Relaxed surfaces of Mo2SeS3 (P3m1)

Miller indices refer to the conventional cell with roughly a = 3.2 Å, c = 13.1 Å. A slab's termination, or an adsorbate's site, needn't be the most stable one. Unless it was free, the lattice is the bulk crystal's, which may come from another functional.

A (11-20) slab (10 Mo, 15 S and 5 Se atoms), relaxed in r2SCAN+rVV10:
30
Lattice="5.5509 0 0 0 12.5947 0 0 0 20.9897" pbc="T T F"
Se 5.499 7.831 7.059
S 5.525 4.629 7.238
S 1.873 1.562 7.263
S 1.875 11.051 7.255
Mo 0.227 0.008 7.54
Mo 1.645 6.119 7.518
Mo 2.895 0.007 8.822
Mo 4.5 6.2 8.772
Se 2.736 7.95 8.84
S 4.653 1.596 8.917
S 2.769 4.606 8.929
S 4.653 11.012 8.913
Mo 5.542 0.007 10.495
S 1.916 1.486 10.495
S 5.489 4.775 10.495
Mo 1.882 6.206 10.495
Se 5.479 7.823 10.495
S 1.917 11.122 10.495
S 4.653 1.596 12.072
S 2.769 4.606 12.061
Se 2.736 7.95 12.149
S 4.653 11.012 12.076
Mo 2.895 0.007 12.168
Mo 4.5 6.2 12.218
Mo 0.227 0.008 13.45
Mo 1.645 6.119 13.472
S 1.873 1.562 13.727
S 1.875 11.051 13.735
S 5.525 4.629 13.752
Se 5.499 7.831 13.931

A (11-20) slab with H added as an adsorbate (1 H, 10 Mo, 15 S and 5 Se atoms, net moment 1 μB), relaxed in r2SCAN+rVV10 with the first 18 atoms held:
31
Lattice="5.5509 0 0 0 12.5947 0 0 0 20.9897" pbc="T T F"
Se 5.499 7.831 5.809
S 1.873 1.562 6.013
S 5.525 4.629 5.988
S 1.875 11.051 6.005
Mo 0.227 0.008 6.29
Mo 1.645 6.119 6.268
Mo 4.5 6.2 7.522
Mo 2.895 0.007 7.572
Se 2.736 7.95 7.59
S 4.653 1.596 7.667
S 2.769 4.606 7.679
S 4.653 11.012 7.663
Mo 5.542 0.007 9.245
S 1.916 1.486 9.245
S 5.489 4.775 9.245
Mo 1.882 6.206 9.245
Se 5.479 7.823 9.245
S 1.917 11.122 9.245
S 2.78 4.628 10.818
S 4.64 10.956 10.778
S 4.677 1.569 10.872
Se 2.74 7.96 10.892
Mo 2.904 12.591 10.907
Mo 4.511 6.214 10.97
H 1.572 2.64 11.93
Mo 1.659 6.146 12.237
Mo 0.176 12.472 12.161
S 5.537 4.657 12.522
S 1.942 1.529 12.614
S 1.991 11.185 12.646
Se 5.515 7.864 12.666

A (11-20) slab with H added as an adsorbate (1 H, 10 Mo, 15 S and 5 Se atoms, net moment 1 μB), relaxed in r2SCAN+rVV10 with the first 18 atoms held:
31
Lattice="5.5509 0 0 0 12.5947 0 0 0 20.9897" pbc="T T F"
Se 5.499 7.831 5.809
S 1.873 1.562 6.013
S 5.525 4.629 5.988
S 1.875 11.051 6.005
Mo 0.227 0.008 6.29
Mo 1.645 6.119 6.268
Mo 4.5 6.2 7.522
Mo 2.895 0.007 7.572
Se 2.736 7.95 7.59
S 4.653 1.596 7.667
S 2.769 4.606 7.679
S 4.653 11.012 7.663
Mo 5.542 0.007 9.245
S 1.916 1.486 9.245
S 5.489 4.775 9.245
Mo 1.882 6.206 9.245
Se 5.479 7.823 9.245
S 1.917 11.122 9.245
S 4.644 1.61 10.808
S 2.773 4.559 10.769
S 4.647 11.034 10.841
Mo 2.887 0.02 10.918
Mo 4.499 6.178 10.962
Se 2.713 7.909 10.952
Mo 0.217 0.051 12.207
Mo 1.668 6.009 12.19
H 0.246 8.993 12.174
S 1.871 1.586 12.474
S 1.86 11.079 12.505
S 5.411 4.722 12.66
Se 5.411 7.739 12.864

A (11-20) slab with H added as an adsorbate (1 H, 10 Mo, 15 S and 5 Se atoms, net moment 1 μB), relaxed in r2SCAN+rVV10 with the first 18 atoms held:
31
Lattice="5.5509 0 0 0 12.5947 0 0 0 20.9897" pbc="T T F"
Se 5.499 7.831 5.809
S 1.873 1.562 6.013
S 5.525 4.629 5.988
S 1.875 11.051 6.005
Mo 0.227 0.008 6.29
Mo 1.645 6.119 6.268
Mo 4.5 6.2 7.522
Mo 2.895 0.007 7.572
Se 2.736 7.95 7.59
S 4.653 1.596 7.667
S 2.769 4.606 7.679
S 4.653 11.012 7.663
Mo 5.542 0.007 9.245
S 1.916 1.486 9.245
S 5.489 4.775 9.245
Mo 1.882 6.206 9.245
Se 5.479 7.823 9.245
S 1.917 11.122 9.245
S 4.636 1.647 10.776
S 2.769 4.596 10.802
Mo 2.905 0.012 10.91
Se 2.736 7.931 10.908
S 4.684 11.044 10.874
Mo 4.499 6.185 10.968
Mo 0.204 0.141 12.158
Mo 1.639 6.095 12.226
S 5.528 4.589 12.483
S 1.903 10.927 12.544
S 1.988 1.454 12.62
Se 5.489 7.791 12.706
H 2.509 11.448 13.625

A (11-20) slab with H added as an adsorbate (1 H, 10 Mo, 15 S and 5 Se atoms, net moment 0.3 μB), relaxed in r2SCAN+rVV10 with the first 18 atoms held:
31
Lattice="5.5509 0 0 0 12.5947 0 0 0 20.9897" pbc="T T F"
Se 5.499 7.831 5.809
S 1.873 1.562 6.013
S 5.525 4.629 5.988
S 1.875 11.051 6.005
Mo 0.227 0.008 6.29
Mo 1.645 6.119 6.268
Mo 4.5 6.2 7.522
Mo 2.895 0.007 7.572
Se 2.736 7.95 7.59
S 4.653 1.596 7.667
S 2.769 4.606 7.679
S 4.653 11.012 7.663
Mo 5.542 0.007 9.245
S 1.916 1.486 9.245
S 5.489 4.775 9.245
Mo 1.882 6.206 9.245
Se 5.479 7.823 9.245
S 1.917 11.122 9.245
S 4.655 1.595 10.824
S 2.791 4.587 10.766
Se 2.772 7.969 10.827
S 4.656 11.013 10.83
Mo 2.897 0.006 10.918
Mo 4.504 6.194 10.991
Mo 0.23 0.012 12.2
Mo 1.748 6.14 12.242
S 0.152 4.567 12.445
S 1.88 1.559 12.478
S 1.879 11.048 12.482
Se 0.128 7.874 12.649
H 3.579 6.168 12.71

A (11-20) slab with H added as an adsorbate (1 H, 10 Mo, 15 S and 5 Se atoms, net moment 1 μB), relaxed in r2SCAN+rVV10 with the first 18 atoms held:
31
Lattice="5.5509 0 0 0 12.5947 0 0 0 20.9897" pbc="T T F"
Se 5.499 7.831 5.809
S 1.873 1.562 6.013
S 5.525 4.629 5.988
S 1.875 11.051 6.005
Mo 0.227 0.008 6.29
Mo 1.645 6.119 6.268
Mo 4.5 6.2 7.522
Mo 2.895 0.007 7.572
Se 2.736 7.95 7.59
S 4.653 1.596 7.667
S 2.769 4.606 7.679
S 4.653 11.012 7.663
Mo 5.542 0.007 9.245
S 1.916 1.486 9.245
S 5.489 4.775 9.245
Mo 1.882 6.206 9.245
Se 5.479 7.823 9.245
S 1.917 11.122 9.245
S 4.655 1.596 10.825
S 2.744 4.637 10.848
S 4.654 11.013 10.829
Mo 2.897 0.01 10.917
Mo 4.557 6.188 10.943
Se 2.707 7.88 10.973
Mo 0.234 0.009 12.203
Mo 1.616 6.049 12.346
S 1.878 1.566 12.478
S 1.88 11.056 12.485
S 5.451 4.603 12.579
Se 5.496 7.847 12.586
H 2.288 6.962 13.617

A (11-20) slab (10 Mo, 15 S and 5 Se atoms), relaxed in HSE06+D4 with the first 18 atoms held:
30
Lattice="5.5509 0 0 0 12.5947 0 0 0 20.9897" pbc="T T F"
Se 5.499 7.831 5.809
S 1.873 1.562 6.013
S 5.525 4.629 5.988
S 1.875 11.051 6.005
Mo 0.227 0.008 6.29
Mo 1.645 6.119 6.268
Mo 4.5 6.2 7.522
Mo 2.895 0.007 7.572
Se 2.736 7.95 7.59
S 4.653 1.596 7.667
S 2.769 4.606 7.679
S 4.653 11.012 7.663
Mo 5.542 0.007 9.245
S 1.916 1.486 9.245
S 5.489 4.775 9.245
Mo 1.882 6.206 9.245
Se 5.479 7.823 9.245
S 1.917 11.122 9.245
S 4.645 1.592 10.783
S 2.779 4.607 10.766
S 4.645 11.017 10.785
Mo 2.907 0.008 10.873
Mo 4.486 6.204 10.922
Se 2.745 7.946 10.86
Mo 0.223 0.006 12.137
Mo 1.648 6.112 12.148
S 1.859 1.552 12.396
S 5.528 4.653 12.435
S 1.863 11.061 12.404
Se 5.521 7.838 12.575

A (11-20) slab with H added as an adsorbate (1 H, 10 Mo, 15 S and 5 Se atoms, net moment 1 μB), relaxed in HSE06+D4 with the first 18 atoms held:
31
Lattice="5.5509 0 0 0 12.5947 0 0 0 20.9897" pbc="T T F"
Se 5.499 7.831 5.809
S 1.873 1.562 6.013
S 5.525 4.629 5.988
S 1.875 11.051 6.005
Mo 0.227 0.008 6.29
Mo 1.645 6.119 6.268
Mo 4.5 6.2 7.522
Mo 2.895 0.007 7.572
Se 2.736 7.95 7.59
S 4.653 1.596 7.667
S 2.769 4.606 7.679
S 4.653 11.012 7.663
Mo 5.542 0.007 9.245
S 1.916 1.486 9.245
S 5.489 4.775 9.245
Mo 1.882 6.206 9.245
Se 5.479 7.823 9.245
S 1.917 11.122 9.245
S 4.627 10.96 10.739
S 4.677 1.567 10.835
S 2.789 4.624 10.773
Se 2.751 7.96 10.849
Mo 2.915 0.004 10.863
Mo 4.494 6.216 10.922
H 1.595 2.63 11.887
Mo 0.176 12.472 12.099
Mo 1.663 6.143 12.157
S 5.541 4.678 12.454
S 1.951 1.507 12.551
Se 5.533 7.861 12.566
S 1.977 11.195 12.58

A (11-20) slab (10 Mo, 15 S and 5 Se atoms), relaxed in RPBE:
30
Lattice="5.5509 0 0 0 12.5947 0 0 0 20.9897" pbc="T T F"
Se 5.466 7.83 6.969
S 1.899 1.547 7.191
S 5.502 4.647 7.161
S 1.901 11.051 7.182
Mo 1.656 6.127 7.444
Mo 0.223 0.001 7.477
Mo 4.495 6.204 8.739
Mo 2.902 0 8.793
Se 2.711 7.961 8.807
S 4.675 1.589 8.89
S 2.745 4.615 8.902
S 4.675 11.004 8.886
Mo 0.006 0 10.495
S 1.931 1.479 10.495
S 5.475 4.784 10.495
Mo 1.868 6.214 10.495
Se 5.461 7.833 10.495
S 1.931 11.114 10.495
S 4.675 1.589 12.1
S 2.745 4.615 12.088
S 4.675 11.004 12.103
Mo 2.902 0 12.197
Se 2.711 7.961 12.183
Mo 4.495 6.204 12.251
Mo 0.223 0.001 13.513
Mo 1.656 6.127 13.545
S 1.899 1.547 13.799
S 5.502 4.647 13.828
S 1.901 11.051 13.808
Se 5.466 7.83 14.021

A (11-20) slab with H added as an adsorbate (1 H, 10 Mo, 15 S and 5 Se atoms, net moment 1 μB), relaxed in RPBE with the first 18 atoms held:
31
Lattice="5.5509 0 0 0 12.5947 0 0 0 20.9897" pbc="T T F"
Se 5.466 7.83 5.719
S 1.899 1.547 5.941
S 5.502 4.647 5.911
S 1.901 11.051 5.932
Mo 0.223 0.001 6.227
Mo 1.656 6.127 6.194
Mo 2.902 0 7.543
Mo 4.495 6.204 7.489
S 4.675 1.589 7.64
Se 2.711 7.961 7.557
S 4.675 11.004 7.636
S 2.745 4.615 7.652
Mo 0.006 0 9.245
S 1.931 1.479 9.245
S 5.475 4.784 9.245
Mo 1.868 6.214 9.245
Se 5.461 7.833 9.245
S 1.931 11.114 9.245
S 2.752 4.64 10.849
S 4.657 10.95 10.805
S 4.698 1.567 10.898
Se 2.716 7.97 10.924
Mo 2.911 12.584 10.937
Mo 4.506 6.218 11.003
H 1.643 2.648 12.109
Mo 0.179 12.47 12.215
Mo 1.663 6.157 12.313
S 5.505 4.675 12.608
S 1.982 1.484 12.732
S 1.991 11.16 12.694
Se 5.48 7.865 12.757

A (11-20) slab with H added as an adsorbate (1 H, 10 Mo, 15 S and 5 Se atoms, net moment 1 μB), relaxed in RPBE with the first 18 atoms held:
31
Lattice="5.5509 0 0 0 12.5947 0 0 0 20.9897" pbc="T T F"
Se 5.466 7.83 5.719
S 1.899 1.547 5.941
S 5.502 4.647 5.911
S 1.901 11.051 5.932
Mo 0.223 0.001 6.227
Mo 1.656 6.127 6.194
Mo 2.902 0 7.543
Mo 4.495 6.204 7.489
S 4.675 1.589 7.64
Se 2.711 7.961 7.557
S 4.675 11.004 7.636
S 2.745 4.615 7.652
Mo 0.006 0 9.245
S 1.931 1.479 9.245
S 5.475 4.784 9.245
Mo 1.868 6.214 9.245
Se 5.461 7.833 9.245
S 1.931 11.114 9.245
S 4.668 1.602 10.834
S 2.756 4.571 10.795
Mo 2.894 0.011 10.946
S 4.671 11.027 10.87
Mo 4.495 6.184 11.002
Se 2.694 7.927 10.981
Mo 1.676 6.024 12.25
Mo 0.219 0.045 12.269
H 0.213 9.019 12.365
S 1.902 1.574 12.546
S 1.888 11.076 12.578
S 5.416 4.717 12.714
Se 5.387 7.713 12.989

A (11-20) slab with H added as an adsorbate (1 H, 10 Mo, 15 S and 5 Se atoms, net moment 1 μB), relaxed in RPBE with the first 18 atoms held:
31
Lattice="5.5509 0 0 0 12.5947 0 0 0 20.9897" pbc="T T F"
Se 5.466 7.83 5.719
S 1.899 1.547 5.941
S 5.502 4.647 5.911
S 1.901 11.051 5.932
Mo 0.223 0.001 6.227
Mo 1.656 6.127 6.194
Mo 2.902 0 7.543
Mo 4.495 6.204 7.489
S 4.675 1.589 7.64
Se 2.711 7.961 7.557
S 4.675 11.004 7.636
S 2.745 4.615 7.652
Mo 0.006 0 9.245
S 1.931 1.479 9.245
S 5.475 4.784 9.245
Mo 1.868 6.214 9.245
Se 5.461 7.833 9.245
S 1.931 11.114 9.245
S 4.652 1.641 10.798
S 2.746 4.604 10.828
Mo 2.912 0.005 10.943
Se 2.71 7.937 10.944
S 4.705 11.035 10.904
Mo 4.497 6.188 11.003
Mo 0.207 0.137 12.209
Mo 1.647 6.094 12.304
S 5.502 4.6 12.559
S 1.918 10.933 12.644
S 1.999 1.454 12.682
Se 5.457 7.783 12.803
H 2.531 11.482 13.719

A (11-20) slab with H added as an adsorbate (1 H, 10 Mo, 15 S and 5 Se atoms, net moment 0.3 μB), relaxed in RPBE with the first 18 atoms held:
31
Lattice="5.5509 0 0 0 12.5947 0 0 0 20.9897" pbc="T T F"
Se 5.466 7.83 5.719
S 1.899 1.547 5.941
S 5.502 4.647 5.911
S 1.901 11.051 5.932
Mo 0.223 0.001 6.227
Mo 1.656 6.127 6.194
Mo 2.902 0 7.543
Mo 4.495 6.204 7.489
S 4.675 1.589 7.64
Se 2.711 7.961 7.557
S 4.675 11.004 7.636
S 2.745 4.615 7.652
Mo 0.006 0 9.245
S 1.931 1.479 9.245
S 5.475 4.784 9.245
Mo 1.868 6.214 9.245
Se 5.461 7.833 9.245
S 1.931 11.114 9.245
S 2.767 4.598 10.795
Mo 2.904 -0.001 10.946
S 4.678 1.587 10.851
Se 2.752 7.98 10.855
S 4.678 11.006 10.857
Mo 4.503 6.2 11.027
Mo 0.229 0.004 12.263
Mo 1.746 6.15 12.305
S 1.906 1.547 12.549
S 0.126 4.578 12.531
S 1.906 11.047 12.556
Se 0.116 7.891 12.743
H 3.6 6.19 12.755

A (11-20) slab with H added as an adsorbate (1 H, 10 Mo, 15 S and 5 Se atoms, net moment 1 μB), relaxed in RPBE with the first 18 atoms held:
31
Lattice="5.5509 0 0 0 12.5947 0 0 0 20.9897" pbc="T T F"
Se 5.466 7.83 5.719
S 1.899 1.547 5.941
S 5.502 4.647 5.911
S 1.901 11.051 5.932
Mo 0.223 0.001 6.227
Mo 1.656 6.127 6.194
Mo 2.902 0 7.543
Mo 4.495 6.204 7.489
S 4.675 1.589 7.64
Se 2.711 7.961 7.557
S 4.675 11.004 7.636
S 2.745 4.615 7.652
Mo 0.006 0 9.245
S 1.931 1.479 9.245
S 5.475 4.784 9.245
Mo 1.868 6.214 9.245
Se 5.461 7.833 9.245
S 1.931 11.114 9.245
S 2.746 4.627 10.834
S 4.674 1.587 10.851
S 4.674 11.005 10.856
Mo 2.899 12.593 10.947
Mo 4.537 6.21 10.977
Se 2.666 7.901 11.018
Mo 0.226 0.002 12.268
Mo 1.663 6.017 12.391
S 1.901 1.55 12.548
S 1.893 11.047 12.555
S 5.456 4.653 12.715
Se 5.425 7.786 12.706
H 2.306 6.936 13.689

A (11-20) slab (12 Mo, 18 S and 6 Se atoms), relaxed in r2SCAN+rVV10:
36
Lattice="5.5509 0 0 0 12.5947 0 0 0 22.5921" pbc="T T F"
Se 5.527 7.797 7.03
S 0.005 4.608 7.242
S 1.844 1.561 7.269
S 1.844 11.061 7.257
Mo 0.189 0.013 7.545
Mo 1.687 6.094 7.502
Mo 2.872 0.01 8.834
Mo 4.523 6.189 8.77
Se 2.754 7.938 8.822
S 4.635 1.597 8.944
S 4.635 11.019 8.936
S 2.784 4.602 8.959
Se 5.507 7.877 10.42
Mo 0.004 0.008 10.498
S 1.885 1.526 10.463
S 5.521 4.735 10.452
Mo 1.859 6.218 10.474
S 1.886 11.084 10.461
Mo 2.779 0.008 12.094
S 4.66 1.526 12.129
S 2.745 4.735 12.14
Mo 4.634 6.218 12.118
S 4.662 11.084 12.131
Se 2.732 7.877 12.172
S 1.859 1.597 13.648
S 0.008 4.602 13.633
S 1.86 11.019 13.656
Mo 0.097 0.01 13.759
Mo 1.748 6.189 13.822
Se 5.53 7.938 13.77
Mo 2.964 0.013 15.047
Mo 4.463 6.094 15.09
S 4.62 1.561 15.323
S 2.781 4.608 15.35
S 4.62 11.061 15.335
Se 2.751 7.797 15.562

A (11-20) slab with CO added as an adsorbate (1 C, 24 Mo, 1 O, 36 S and 12 Se atoms), relaxed in r2SCAN+rVV10 with the first 36 atoms held:
74
Lattice="11.1019 0 0 0 12.5947 0 0 0 22.5921" pbc="T T F"
Se 5.527 7.797 5.78
Se 11.078 7.797 5.78
S 1.844 1.561 6.019
S 7.395 1.561 6.019
S 0.005 4.608 5.992
S 5.556 4.608 5.992
S 1.844 11.061 6.007
S 7.395 11.061 6.007
Mo 0.189 0.013 6.295
Mo 5.74 0.013 6.295
Mo 1.687 6.094 6.252
Mo 7.238 6.094 6.252
Mo 4.523 6.189 7.52
Mo 10.074 6.189 7.52
Mo 2.872 0.01 7.584
Mo 8.423 0.01 7.584
Se 2.754 7.938 7.572
Se 8.305 7.938 7.572
S 4.635 1.597 7.694
S 10.185 1.597 7.694
S 2.784 4.602 7.709
S 8.335 4.602 7.709
S 4.635 11.019 7.686
S 10.186 11.019 7.686
Mo 0.004 0.008 9.248
Mo 5.555 0.008 9.248
S 1.885 1.526 9.213
S 7.436 1.526 9.213
S 5.521 4.735 9.202
S 11.072 4.735 9.202
Mo 1.859 6.218 9.224
Mo 7.41 6.218 9.224
Se 5.507 7.877 9.17
Se 11.058 7.877 9.17
S 1.886 11.084 9.211
S 7.437 11.084 9.211
Mo 2.775 0.008 10.843
Mo 8.322 0.008 10.847
S 4.657 1.521 10.881
S 10.202 1.526 10.876
S 2.764 4.72 10.883
S 8.285 4.73 10.873
Mo 4.667 6.22 10.893
Mo 10.171 6.223 10.858
Se 2.744 7.899 10.906
Se 8.275 7.878 10.908
S 4.658 11.088 10.885
S 10.205 11.085 10.882
S 1.847 1.598 12.392
S 7.398 1.599 12.401
S 5.556 4.511 12.396
S 11.087 4.59 12.362
S 1.848 11.024 12.409
S 7.402 11.021 12.415
Mo 0.084 0.013 12.508
Mo 5.635 0.01 12.517
Mo 1.775 6.193 12.534
Mo 7.259 6.181 12.525
Se 11.032 7.921 12.539
Se 5.549 8.025 12.528
Mo 4.542 6.139 13.703
Mo 2.94 0.024 13.806
Mo 8.509 0.021 13.798
Mo 10.179 6.062 13.943
S 4.598 1.563 14.09
S 10.16 1.573 14.071
S 8.369 4.652 14.067
S 4.59 11.061 14.099
S 10.163 11.065 14.091
Se 8.325 7.711 14.282
S 2.623 4.715 14.35
Se 2.629 7.685 14.537
C 1.559 6.081 14.754
O 0.413 6.001 15.414

A (11-20) slab with CO added as an adsorbate (1 C, 24 Mo, 1 O, 36 S and 12 Se atoms), relaxed in r2SCAN+rVV10 with the first 36 atoms held:
74
Lattice="11.1019 0 0 0 12.5947 0 0 0 22.5921" pbc="T T F"
Se 5.527 7.797 5.78
Se 11.078 7.797 5.78
S 1.844 1.561 6.019
S 7.395 1.561 6.019
S 0.005 4.608 5.992
S 5.556 4.608 5.992
S 1.844 11.061 6.007
S 7.395 11.061 6.007
Mo 0.189 0.013 6.295
Mo 5.74 0.013 6.295
Mo 1.687 6.094 6.252
Mo 7.238 6.094 6.252
Mo 4.523 6.189 7.52
Mo 10.074 6.189 7.52
Mo 2.872 0.01 7.584
Mo 8.423 0.01 7.584
Se 2.754 7.938 7.572
Se 8.305 7.938 7.572
S 4.635 1.597 7.694
S 10.185 1.597 7.694
S 2.784 4.602 7.709
S 8.335 4.602 7.709
S 4.635 11.019 7.686
S 10.186 11.019 7.686
Mo 0.004 0.008 9.248
Mo 5.555 0.008 9.248
S 1.885 1.526 9.213
S 7.436 1.526 9.213
S 5.521 4.735 9.202
S 11.072 4.735 9.202
Mo 1.859 6.218 9.224
Mo 7.41 6.218 9.224
Se 5.507 7.877 9.17
Se 11.058 7.877 9.17
S 1.886 11.084 9.211
S 7.437 11.084 9.211
Mo 2.783 0.009 10.838
Mo 8.301 0.01 10.848
S 4.662 1.527 10.87
S 10.211 1.524 10.91
S 2.745 4.74 10.897
S 8.299 4.731 10.879
Mo 4.636 6.22 10.864
Mo 10.189 6.211 10.869
Se 2.732 7.879 10.926
Se 8.289 7.873 10.918
S 4.663 11.084 10.873
S 10.212 11.089 10.913
S 1.864 1.631 12.381
S 7.422 1.691 12.378
S 0.018 4.626 12.409
S 5.556 4.599 12.372
S 7.425 10.929 12.393
S 1.862 10.986 12.391
Mo 0.154 0.012 12.514
Mo 5.696 0.011 12.478
Se 5.552 7.944 12.492
Se 11.059 7.91 12.546
Mo 1.774 6.195 12.595
Mo 7.3 6.172 12.554
Mo 8.387 0.019 13.63
Mo 2.994 0.014 13.731
Mo 4.491 6.113 13.833
Mo 10.011 6.051 13.944
S 4.657 1.558 14.043
S 2.822 4.615 14.107
S 8.274 4.597 14.138
S 4.658 11.071 14.058
Se 2.825 7.846 14.263
Se 8.215 7.764 14.324
S 10.393 1.037 14.578
S 10.392 11.581 14.577
C 10.875 7.072 15.462
O 0.162 7.656 16.365

A (11-20) slab with CO added as an adsorbate (1 C, 24 Mo, 1 O, 36 S and 12 Se atoms), relaxed in r2SCAN+rVV10 with the first 36 atoms held:
74
Lattice="11.1019 0 0 0 12.5947 0 0 0 22.5921" pbc="T T F"
Se 5.527 7.797 5.78
Se 11.078 7.797 5.78
S 1.844 1.561 6.019
S 7.395 1.561 6.019
S 0.005 4.608 5.992
S 5.556 4.608 5.992
S 1.844 11.061 6.007
S 7.395 11.061 6.007
Mo 0.189 0.013 6.295
Mo 5.74 0.013 6.295
Mo 1.687 6.094 6.252
Mo 7.238 6.094 6.252
Mo 4.523 6.189 7.52
Mo 10.074 6.189 7.52
Mo 2.872 0.01 7.584
Mo 8.423 0.01 7.584
Se 2.754 7.938 7.572
Se 8.305 7.938 7.572
S 4.635 1.597 7.694
S 10.185 1.597 7.694
S 2.784 4.602 7.709
S 8.335 4.602 7.709
S 4.635 11.019 7.686
S 10.186 11.019 7.686
Mo 0.004 0.008 9.248
Mo 5.555 0.008 9.248
S 1.885 1.526 9.213
S 7.436 1.526 9.213
S 5.521 4.735 9.202
S 11.072 4.735 9.202
Mo 1.859 6.218 9.224
Mo 7.41 6.218 9.224
Se 5.507 7.877 9.17
Se 11.058 7.877 9.17
S 1.886 11.084 9.211
S 7.437 11.084 9.211
Mo 2.778 0.002 10.844
Mo 8.325 0.011 10.843
S 4.656 1.522 10.88
S 10.206 1.527 10.877
S 2.754 4.722 10.895
S 8.299 4.738 10.878
Mo 4.665 6.211 10.88
Mo 10.188 6.219 10.865
Se 2.738 7.872 10.945
Se 8.285 7.876 10.918
S 4.658 11.081 10.874
S 10.209 11.088 10.886
S 1.863 1.596 12.393
S 7.388 1.602 12.389
S 5.565 4.492 12.358
S 0.009 4.566 12.355
S 1.844 11.036 12.421
S 7.409 11.02 12.404
Mo 0.078 0.018 12.516
Mo 7.247 6.184 12.541
Se 0.005 7.96 12.521
Se 5.515 8.035 12.527
Mo 5.64 12.591 12.5
Mo 1.725 6.16 12.557
Mo 4.585 6.107 13.653
Mo 8.5 0.031 13.793
Mo 10 6.091 13.771
Mo 2.938 12.593 13.871
S 10.124 1.6 14.036
S 4.663 1.556 14.08
S 8.311 4.602 14.055
S 4.643 11.072 14.121
S 10.139 11.067 14.089
Se 8.269 7.768 14.29
S 2.669 4.85 14.451
Se 2.485 7.003 14.885
C 2.016 1.087 15.322
O 1.591 1.716 16.176

A (11-20) slab (24 Mo, 36 S and 12 Se atoms), relaxed in HSE06+D4 with the first 36 atoms held:
72
Lattice="11.1019 0 0 0 12.5947 0 0 0 22.5921" pbc="T T F"
Se 5.527 7.797 5.78
Se 11.078 7.797 5.78
S 1.844 1.561 6.019
S 7.395 1.561 6.019
S 0.005 4.608 5.992
S 5.556 4.608 5.992
S 1.844 11.061 6.007
S 7.395 11.061 6.007
Mo 0.189 0.013 6.295
Mo 5.74 0.013 6.295
Mo 1.687 6.094 6.252
Mo 7.238 6.094 6.252
Mo 4.523 6.189 7.52
Mo 10.074 6.189 7.52
Mo 2.872 0.01 7.584
Mo 8.423 0.01 7.584
Se 2.754 7.938 7.572
Se 8.305 7.938 7.572
S 4.635 1.597 7.694
S 10.185 1.597 7.694
S 2.784 4.602 7.709
S 8.335 4.602 7.709
S 4.635 11.019 7.686
S 10.186 11.019 7.686
Mo 0.004 0.008 9.248
Mo 5.555 0.008 9.248
S 1.885 1.526 9.213
S 7.436 1.526 9.213
S 5.521 4.735 9.202
S 11.072 4.735 9.202
Mo 1.859 6.218 9.224
Mo 7.41 6.218 9.224
Se 5.507 7.877 9.17
Se 11.058 7.877 9.17
S 1.886 11.084 9.211
S 7.437 11.084 9.211
Mo 2.787 0.008 10.804
Mo 8.338 0.008 10.804
S 4.657 1.52 10.841
S 10.208 1.52 10.841
Mo 4.625 6.219 10.826
Mo 10.176 6.219 10.826
S 4.658 11.089 10.842
S 10.209 11.089 10.842
S 2.749 4.74 10.85
S 8.299 4.74 10.85
Se 2.738 7.875 10.878
Se 8.289 7.875 10.878
S 1.855 1.589 12.325
S 7.406 1.589 12.325
S 0.014 4.607 12.304
S 5.565 4.607 12.304
S 1.855 11.025 12.332
S 7.406 11.025 12.332
Mo 0.105 0.009 12.429
Mo 5.656 0.009 12.429
Se 5.535 7.935 12.442
Se 11.086 7.935 12.442
Mo 1.737 6.195 12.486
Mo 7.288 6.195 12.486
Mo 2.956 0.012 13.705
Mo 8.507 0.012 13.705
Mo 4.47 6.094 13.738
Mo 10.021 6.094 13.738
S 4.606 1.549 13.961
S 10.157 1.549 13.961
S 2.787 4.636 13.995
S 8.338 4.636 13.995
S 4.607 11.073 13.971
S 10.158 11.073 13.971
Se 2.769 7.804 14.173
Se 8.32 7.804 14.173

A (11-20) slab with CO added as an adsorbate (1 C, 24 Mo, 1 O, 36 S and 12 Se atoms), relaxed in HSE06+D4 with the first 36 atoms held:
74
Lattice="11.1019 0 0 0 12.5947 0 0 0 22.5921" pbc="T T F"
Se 5.527 7.797 5.78
Se 11.078 7.797 5.78
S 1.844 1.561 6.019
S 7.395 1.561 6.019
S 0.005 4.608 5.992
S 5.556 4.608 5.992
S 1.844 11.061 6.007
S 7.395 11.061 6.007
Mo 0.189 0.013 6.295
Mo 5.74 0.013 6.295
Mo 1.687 6.094 6.252
Mo 7.238 6.094 6.252
Mo 4.523 6.189 7.52
Mo 10.074 6.189 7.52
Mo 2.872 0.01 7.584
Mo 8.423 0.01 7.584
Se 2.754 7.938 7.572
Se 8.305 7.938 7.572
S 4.635 1.597 7.694
S 10.185 1.597 7.694
S 2.784 4.602 7.709
S 8.335 4.602 7.709
S 4.635 11.019 7.686
S 10.186 11.019 7.686
Mo 0.004 0.008 9.248
Mo 5.555 0.008 9.248
S 1.885 1.526 9.213
S 7.436 1.526 9.213
S 5.521 4.735 9.202
S 11.072 4.735 9.202
Mo 1.859 6.218 9.224
Mo 7.41 6.218 9.224
Se 5.507 7.877 9.17
Se 11.058 7.877 9.17
S 1.886 11.084 9.211
S 7.437 11.084 9.211
Mo 2.783 0.007 10.804
Mo 8.329 0.007 10.806
S 4.653 1.517 10.842
S 10.198 1.52 10.837
S 2.771 4.723 10.843
S 8.284 4.735 10.839
Mo 4.654 6.224 10.84
Mo 10.16 6.223 10.813
S 4.655 11.093 10.845
S 10.201 11.09 10.842
Se 2.75 7.898 10.862
Se 8.275 7.874 10.872
S 1.84 1.591 12.318
S 7.394 1.59 12.328
S 5.546 4.546 12.326
S 11.089 4.598 12.282
S 1.842 11.029 12.335
S 7.396 11.027 12.34
Mo 0.09 0.011 12.426
Mo 5.641 0.01 12.435
Mo 1.777 6.194 12.448
Se 5.546 7.995 12.448
Mo 7.259 6.187 12.457
Se 11.034 7.912 12.453
Mo 4.51 6.14 13.645
Mo 2.928 0.023 13.715
Mo 8.5 0.018 13.709
Mo 10.171 6.064 13.839
S 4.58 1.553 13.969
S 10.146 1.559 13.952
S 8.373 4.673 13.972
S 4.575 11.073 13.979
S 10.147 11.073 13.969
S 2.579 4.736 14.242
Se 8.352 7.731 14.156
Se 2.586 7.679 14.422
C 1.526 6.09 14.663
O 0.383 6.01 15.313
